Relaxed surfaces of ZrHfAlSi (Amm2)

Miller indices refer to the conventional cell with roughly a = 4.0 Å, b = 3.5 Å, c = 10.3 Å. A slab's termination, or an adsorbate's site, needn't be the most stable one. Unless it was free, the lattice is the bulk crystal's, which may come from another functional.

A (110) slab (8 Al, 8 Hf, 8 Si and 8 Zr atoms), relaxed in PBEsol:
32
Lattice="5.3545 0 0 0 10.0571 0 0 0 24.3694" pbc="T T F"
Al 5.3 9.403 7.351
Si 2.656 5.865 7.464
Zr 2.696 8.536 7.624
Hf 0.085 6.621 7.714
Al 4.138 4.213 8.52
Si 1.426 0.821 8.728
Zr 1.46 3.606 8.86
Hf 4.097 1.426 8.99
Zr 0.03 8.592 10.148
Si 0.022 5.789 10.206
Hf 2.714 6.478 10.157
Al 2.691 9.276 10.267
Zr 4.045 3.554 11.388
Hf 1.377 1.48 11.484
Al 1.373 4.233 11.544
Si 4.064 0.802 11.568
Si 2.764 5.831 12.801
Al 0.101 9.262 12.826
Hf 0.097 6.508 12.886
Zr 2.784 8.583 12.981
Al 4.138 4.247 14.102
Si 1.452 0.76 14.163
Hf 4.115 1.449 14.213
Zr 1.444 3.564 14.222
Hf 2.732 6.455 15.379
Zr 0.014 8.634 15.509
Si 0.048 5.85 15.641
Al 2.691 9.241 15.85
Hf 1.389 1.593 16.656
Zr 4.133 3.507 16.745
Si 4.173 0.836 16.906
Al 1.529 4.374 17.018
